Relaxed point defects in Ti2GaC (P63/mmc)

Each is one defect in a periodic cell, named by the atoms that it adds and removes. Nearby atoms may have rearranged, and its site needn't be the most stable one. Unless it was free, the lattice is the bulk crystal's, which may come from another functional.

Si in place of one C atom (C23Ga24SiTi48), relaxed in PBEsol:
96
Lattice="-9.1332 -5.273 0 9.1332 -5.273 0 0 0 13.2951" pbc="T T T"
C -4.564 -7.908 0.001
C -1.535 -7.881 0.001
C 1.54 -7.881 0.001
Si -9.13 -5.271 0.001
C -6.055 -5.271 0.001
C -3.042 -5.271 0.001
C 0.003 -5.272 0.001
C 3.047 -5.271 0.001
C 6.061 -5.271 0.001
C -1.535 -2.662 0.001
C 1.54 -2.662 0.001
C -4.564 -2.635 0.001
Ti -6.083 -7.031 1.136
Ti -3.057 -7.015 1.14
Ti 0.003 -7.025 1.136
Ti 3.062 -7.015 1.14
Ti -4.544 -4.387 1.14
Ti -1.524 -4.413 1.14
Ti 1.529 -4.413 1.14
Ti 4.55 -4.386 1.14
Ti -3.045 -1.758 1.136
Ti -1.681 -9.572 1.237
Ti -7.446 -4.299 1.238
Ti 0.003 -1.943 1.237
Ga 0.003 -8.772 3.335
Ga -7.595 -6.158 3.335
Ga -1.522 -6.166 3.327
Ga 1.526 -6.168 3.327
Ga -4.578 -6.141 3.327
Ga 4.582 -6.14 3.327
Ga -3.026 -3.508 3.327
Ga 3.032 -3.508 3.327
Ga -1.534 -0.886 3.335
Ga -3.111 -8.747 3.363
Ga 0.003 -3.594 3.363
Ga -6.016 -3.473 3.362
Ti -1.519 -9.666 5.504
Ti -6.086 -7.03 5.517
Ti -3.042 -7.026 5.515
Ti 0.002 -7.028 5.517
Ti 3.047 -7.026 5.515
Ti -7.609 -4.393 5.504
Ti -4.561 -4.394 5.515
Ti -1.522 -4.395 5.515
Ti 1.528 -4.395 5.515
Ti 4.566 -4.394 5.515
Ti -3.043 -1.757 5.517
Ti 0.003 -1.756 5.504
C -4.564 -7.908 6.648
C -1.519 -7.91 6.649
C 1.524 -7.91 6.649
C -9.131 -5.272 6.649
C -6.088 -5.272 6.649
C -3.042 -5.272 6.648
C 0.003 -5.272 6.649
C 3.047 -5.272 6.648
C 6.093 -5.272 6.649
C -4.564 -2.635 6.649
C -1.519 -2.633 6.649
C 1.524 -2.633 6.649
Ti -3.043 -8.787 7.78
Ti 0.003 -8.787 7.793
Ti -7.609 -6.15 7.793
Ti -4.561 -6.149 7.782
Ti -1.523 -6.149 7.782
Ti 1.528 -6.149 7.782
Ti 4.566 -6.149 7.782
Ti -6.086 -3.514 7.78
Ti -3.042 -3.517 7.782
Ti 0.002 -3.515 7.78
Ti 3.047 -3.517 7.782
Ti -1.519 -0.877 7.793
Ga -6.015 -7.069 9.935
Ga 0.003 -6.948 9.935
Ga -3.111 -1.796 9.934
Ga -1.533 -9.657 9.962
Ga -3.026 -7.036 9.97
Ga 3.032 -7.036 9.97
Ga -7.597 -4.386 9.962
Ga -4.578 -4.402 9.97
Ga -1.523 -4.377 9.97
Ga 1.527 -4.376 9.97
Ga 4.581 -4.404 9.97
Ga 0.003 -1.773 9.962
Ti 0.003 -8.6 12.059
Ti -7.447 -6.244 12.059
Ti -1.681 -0.971 12.059
Ti -3.045 -8.785 12.161
Ti -4.544 -6.156 12.157
Ti 4.55 -6.157 12.157
Ti -1.524 -6.13 12.157
Ti 1.53 -6.13 12.157
Ti -6.082 -3.512 12.161
Ti -3.057 -3.528 12.157
Ti 0.003 -3.518 12.161
Ti 3.062 -3.528 12.157
